Relaxed structures from a DFT study of these cases, among others:
- the reaction AlH* + F* + H2(g) → AlH2* + HF(g) at the added Al atom (originally bonded to 5 F) on α-AlF3(01-12) with one added AlF3 unit
- the reaction AlH2* + F* → AlH2F(g) at the added Al atom (originally bonded to 5 F) on α-AlF3(01-12) with one added AlF3 unit
- the reaction Al* + 3 F* → AlF3(g) at the added Al atom (originally bonded to 5 F) on α-AlF3(01-12) with one added AlF3 unit
- the reaction Al* + 3 F* + 2 H2(g) → AlH2F(g) + 2 HF(g) at the added Al atom (originally bonded to 5 F) on α-AlF3(01-12) with one added AlF3 unit
- the etch reaction AlF3(s) + 2 H2(g) → AlH2F(g) + 2 HF(g) of bulk AlF3 (R-3c)
- gaseous AlH2F
- the reaction AlH* + F* + SiH4(g) → AlH2* + SiH3F(g) at the added Al atom (originally bonded to 5 F) on α-AlF3(01-12) with one added AlF3 unit
- the reaction Al* + 3 F* + 2 SiH4(g) → AlH2F(g) + 2 SiH3F(g) at the added Al atom (originally bonded to 5 F) on α-AlF3(01-12) with one added AlF3 unit

They can include metastable forms and reference structures, such as a clean host or a free molecule. Learned potentials proposed many of the starting structures, and made any amorphous part.

A slab (Al49F145H2), relaxed in r2SCAN+rVV10 with the first 56 atoms held:
196
Lattice="13.872 0 0 0.5614 13.8607 0 0 0 32.5" pbc="T T F"
F 6.68 0.451 6
F 13.616 0.451 6.001
F 3.353 3.916 6
F 10.285 3.914 6.001
F 6.958 7.379 6.001
F 13.898 7.383 6
F 3.633 10.847 6
F 10.57 10.849 6.001
F 1.965 0.369 7.363
F 8.901 0.369 7.363
F 3.991 1.794 7.396
F 10.927 1.794 7.397
F 5.574 3.834 7.363
F 12.509 3.834 7.362
F 0.663 5.26 7.395
F 7.6 5.259 7.396
F 2.246 7.3 7.363
F 9.181 7.299 7.362
F 4.272 8.725 7.396
F 11.207 8.725 7.395
F 5.854 10.765 7.363
F 12.791 10.765 7.363
F 0.944 12.19 7.396
F 7.88 12.19 7.396
Al 0.153 0.141 7.579
Al 7.089 0.141 7.579
Al 3.762 3.606 7.579
Al 10.697 3.606 7.58
Al 0.434 7.072 7.579
Al 7.37 7.071 7.579
Al 4.042 10.536 7.579
Al 10.978 10.537 7.579
Al 3.605 0.18 7.966
Al 10.541 0.18 7.967
Al 0.277 3.646 7.966
Al 7.214 3.645 7.967
Al 3.886 7.111 7.966
Al 10.822 7.111 7.965
Al 0.559 10.576 7.966
Al 7.494 10.576 7.966
F 6.93 1.913 8.076
F 13.866 1.913 8.076
F 2.002 3.298 8.083
F 8.938 3.297 8.086
F 3.603 5.378 8.076
F 10.539 5.378 8.075
F 5.611 6.763 8.085
F 12.546 6.763 8.082
F 7.211 8.843 8.075
F 14.147 8.843 8.077
F 2.283 10.227 8.084
F 9.219 10.228 8.083
F 3.883 12.308 8.076
F 10.819 12.308 8.077
F 5.891 13.693 8.084
F 12.827 13.693 8.084
F 11.079 3.339 9.42
F 0.809 6.808 9.425
F 7.75 6.806 9.423
F 4.419 10.264 9.42
F 11.357 10.271 9.424
F 1.092 13.733 9.422
F 8.032 13.729 9.421
F 4.12 3.355 9.459
F 3.282 0.61 9.607
F 10.232 0.602 9.617
F 6.906 4.069 9.614
F 13.855 4.073 9.617
F 3.575 7.521 9.62
F 10.51 7.536 9.614
F 7.18 11 9.615
F 14.117 11.002 9.615
F 5.458 0.585 10.874
F 12.397 0.6 10.888
F 0.671 2.015 10.877
F 7.617 2.007 10.872
F 2.138 4.061 10.944
F 9.072 4.066 10.865
F 4.276 5.474 10.937
F 11.213 5.484 10.882
F 5.737 7.527 10.875
F 12.672 7.534 10.88
F 0.945 8.95 10.881
F 7.883 8.948 10.882
F 2.409 10.996 10.882
F 9.346 10.995 10.877
F 4.554 12.403 10.853
F 11.495 12.413 10.885
Al 0.276 0.278 11.136
Al 7.214 0.275 11.136
Al 10.818 3.744 11.137
Al 0.552 7.209 11.143
Al 7.487 7.204 11.14
Al 4.161 10.668 11.136
Al 11.097 10.673 11.14
Al 3.891 3.734 11.22
Al 3.741 0.269 11.318
Al 7.361 3.741 11.348
Al 0.694 10.676 11.35
Al 7.633 10.674 11.349
Al 10.681 0.282 11.353
Al 0.416 3.748 11.354
Al 4.024 7.206 11.36
Al 10.96 7.212 11.352
F 3.499 2.012 11.627
F 10.429 2.043 11.614
F 5.622 3.392 11.607
F 12.532 3.418 11.596
F 7.107 5.505 11.613
F 14.03 5.513 11.615
F 2.266 6.895 11.617
F 9.206 6.889 11.611
F 3.772 8.978 11.61
F 10.709 8.976 11.614
F 5.878 10.355 11.613
F 12.814 10.354 11.614
F 7.384 12.438 11.613
F 14.317 12.441 11.615
F 2.553 13.805 11.605
F 9.49 13.812 11.616
F 6.899 0.734 12.874
F 13.871 0.746 12.88
F 10.52 4.205 12.876
F 7.182 7.679 12.873
F 14.114 7.681 12.88
F 3.858 11.15 12.879
F 10.789 11.139 12.877
F 3.641 4.135 12.969
F 4.674 13.781 13.038
F 11.076 0.01 13.072
F 0.757 3.466 13.07
F 7.794 3.461 13.05
F 11.348 6.943 13.071
F 4.421 6.974 13.073
F 1.084 10.4 13.07
F 8.025 10.413 13.071
F 4.258 2.051 14.31
F 5.774 4.095 14.331
F 9.065 0.646 14.413
F 11.207 2.142 14.42
F 12.655 4.104 14.446
F 0.926 5.618 14.416
F 7.895 5.618 14.385
F 2.393 7.589 14.422
F 9.334 7.581 14.42
F 4.558 9.083 14.419
F 11.48 9.079 14.411
F 12.941 11.032 14.428
F 6.008 11.055 14.403
F 1.222 12.539 14.374
F 8.169 12.547 14.422
Al 0.362 0.408 14.532
Al 7.33 0.424 14.522
Al 10.915 3.883 14.53
Al 7.592 7.348 14.521
Al 0.656 7.354 14.529
Al 4.272 10.808 14.523
Al 11.196 10.812 14.527
F 2.131 0.602 14.553
Al 4.046 3.832 14.714
Al 3.916 0.365 14.803
Al 10.821 0.399 14.915
Al 0.557 3.864 14.905
Al 7.488 3.877 14.884
Al 4.163 7.319 14.914
Al 11.096 7.332 14.914
Al 0.836 10.797 14.905
Al 7.773 10.795 14.911
F 2.315 3.513 15.027
F 5.684 0.073 15.074
F 12.616 0.068 15.098
F 0.231 2.045 15.134
F 7.18 2.065 15.109
F 9.291 3.556 15.097
F 10.784 5.534 15.127
F 3.84 5.558 15.092
F 5.973 7.022 15.101
F 12.898 7.038 15.102
F 0.529 9.006 15.141
F 7.458 9.001 15.121
F 2.644 10.509 15.094
F 9.569 10.49 15.105
F 11.066 12.459 15.125
F 4.157 12.47 15.172
F 4.418 3.401 16.421
F 10.537 0.803 16.499
F 3.731 0.857 16.499
F 0.29 4.258 16.499
F 7.207 4.307 16.466
F 3.885 7.77 16.491
F 10.804 7.756 16.494
F 7.455 11.219 16.487
F 0.576 11.263 16.48
H 6.047 1.568 17.634
Al 4.557 2.069 17.609
H 3.568 2.339 18.79

A slab (Al49F145H2), relaxed in r2SCAN+rVV10 with the first 56 atoms held:
196
Lattice="13.872 0 0 0.5614 13.8607 0 0 0 32.5" pbc="T T F"
F 6.68 0.451 6
F 13.616 0.451 6.001
F 3.353 3.916 6
F 10.285 3.914 6.001
F 6.958 7.379 6.001
F 13.898 7.383 6
F 3.633 10.847 6
F 10.57 10.849 6.001
F 1.965 0.369 7.363
F 8.901 0.369 7.363
F 3.991 1.794 7.396
F 10.927 1.794 7.397
F 5.574 3.834 7.363
F 12.509 3.834 7.362
F 0.663 5.26 7.395
F 7.6 5.259 7.396
F 2.246 7.3 7.363
F 9.181 7.299 7.362
F 4.272 8.725 7.396
F 11.207 8.725 7.395
F 5.854 10.765 7.363
F 12.791 10.765 7.363
F 0.944 12.19 7.396
F 7.88 12.19 7.396
Al 0.153 0.141 7.579
Al 7.089 0.141 7.579
Al 3.762 3.606 7.579
Al 10.697 3.606 7.58
Al 0.434 7.072 7.579
Al 7.37 7.071 7.579
Al 4.042 10.536 7.579
Al 10.978 10.537 7.579
Al 3.605 0.18 7.966
Al 10.541 0.18 7.967
Al 0.277 3.646 7.966
Al 7.214 3.645 7.967
Al 3.886 7.111 7.966
Al 10.822 7.111 7.965
Al 0.559 10.576 7.966
Al 7.494 10.576 7.966
F 6.93 1.913 8.076
F 13.866 1.913 8.076
F 2.002 3.298 8.083
F 8.938 3.297 8.086
F 3.603 5.378 8.076
F 10.539 5.378 8.075
F 5.611 6.763 8.085
F 12.546 6.763 8.082
F 7.211 8.843 8.075
F 14.147 8.843 8.077
F 2.283 10.227 8.084
F 9.219 10.228 8.083
F 3.883 12.308 8.076
F 10.819 12.308 8.077
F 5.891 13.693 8.084
F 12.827 13.693 8.084
F 11.036 3.353 9.426
F 0.811 6.842 9.407
F 7.742 6.806 9.428
F 4.416 10.251 9.419
F 11.349 10.275 9.43
F 8.042 13.735 9.425
F 4.093 3.347 9.455
F 1.081 13.779 9.457
F 3.296 0.618 9.604
F 10.249 0.602 9.624
F 13.888 4.019 9.611
F 6.956 4.063 9.626
F 3.563 7.53 9.613
F 10.5 7.536 9.613
F 7.181 10.993 9.619
F 14.118 10.952 9.624
F 4.564 12.384 10.834
F 5.478 0.59 10.85
F 12.405 0.61 10.933
F 7.655 2.009 10.91
F 4.266 5.465 10.874
F 11.201 5.491 10.898
F 5.723 7.517 10.872
F 12.654 7.586 10.89
F 7.868 8.942 10.902
F 2.403 10.965 10.891
F 9.337 10.998 10.894
F 11.5 12.413 10.894
F 9.078 4.091 10.987
F 0.946 8.931 10.962
Al 7.224 0.274 11.145
F 0.688 2.019 11.083
F 2.125 4.053 11.08
Al 0.533 7.21 11.131
Al 7.469 7.198 11.146
Al 4.155 10.654 11.135
Al 11.092 10.679 11.149
Al 0.283 0.252 11.217
Al 3.909 3.723 11.209
Al 10.815 3.741 11.158
Al 3.761 0.254 11.309
Al 4.007 7.188 11.344
Al 10.941 7.226 11.347
Al 10.69 0.284 11.368
Al 7.362 3.735 11.385
Al 0.374 3.771 11.35
F 13.945 5.538 11.443
Al 0.688 10.66 11.378
Al 7.624 10.673 11.36
F 12.511 3.366 11.505
F 3.514 2.005 11.638
F 10.405 2.045 11.633
F 5.639 3.35 11.555
F 7.082 5.499 11.627
F 2.249 6.859 11.595
F 9.188 6.888 11.612
F 3.768 8.956 11.614
F 10.676 8.986 11.617
F 5.87 10.347 11.62
F 12.802 10.335 11.631
F 7.38 12.437 11.621
F 14.306 12.397 11.583
F 2.584 13.764 11.582
F 9.496 13.799 11.621
F 6.9 0.735 12.892
F 3.851 4.198 12.935
F 10.703 4.201 12.943
F 14.097 7.489 12.929
F 7.14 7.65 12.887
F 3.843 11.127 12.879
F 10.788 11.151 12.892
F 13.874 0.5 12.964
F 4.79 13.743 12.994
F 11.068 0.005 13.089
F 7.701 3.486 13.129
F 0.378 3.909 13.114
F 4.396 6.925 13.06
F 11.32 6.966 13.067
F 1.067 10.405 13.113
F 7.997 10.4 13.089
F 2.189 0.637 14.193
F 4.342 2.047 14.261
F 9.061 0.619 14.427
F 11.244 2.16 14.394
F 2.337 7.477 14.352
F 9.278 7.594 14.378
F 4.501 9.042 14.401
F 11.447 9.092 14.417
F 5.976 11.007 14.448
F 8.126 12.532 14.431
Al 7.318 0.41 14.54
F 2.235 3.426 14.475
F 7.85 5.606 14.498
Al 7.538 7.337 14.54
Al 4.237 10.78 14.526
Al 11.185 10.832 14.545
F 12.935 11.025 14.474
Al 10.932 3.876 14.632
F 5.74 4.06 14.644
Al 0.611 7.31 14.607
F 1.28 12.493 14.558
Al 0.449 0.38 14.713
Al 3.898 0.362 14.73
F 13.933 2.116 14.691
Al 3.992 3.778 14.687
Al 10.853 0.407 14.918
Al 0.547 3.787 14.907
Al 4.102 7.272 14.885
Al 11.022 7.359 14.892
Al 7.75 10.781 14.929
Al 7.496 3.847 15.007
F 0.87 5.578 15.025
Al 0.827 10.779 14.974
F 5.664 0.084 15.131
F 9.303 3.519 15.117
F 12.633 4.115 15.149
F 3.756 5.495 15.101
F 10.702 5.564 15.091
F 5.908 7.006 15.109
F 12.818 7.04 15.104
F 2.636 10.456 15.149
F 9.552 10.498 15.111
F 4.12 12.465 15.121
F 12.619 0.064 15.151
F 7.201 2.03 15.196
F 0.525 8.959 15.159
F 7.424 8.982 15.155
F 11.06 12.469 15.162
H 3.491 0.854 16.275
F 1.112 0.757 16.378
F 3.645 3.216 16.386
F 10.535 0.882 16.483
F 3.759 7.714 16.453
F 10.723 7.755 16.48
F 7.457 11.207 16.51
F 1.076 3.339 16.574
F 7.352 4.239 16.615
F 0.519 11.103 16.574
Al 2.347 2.017 16.978
H 2.441 1.914 18.522
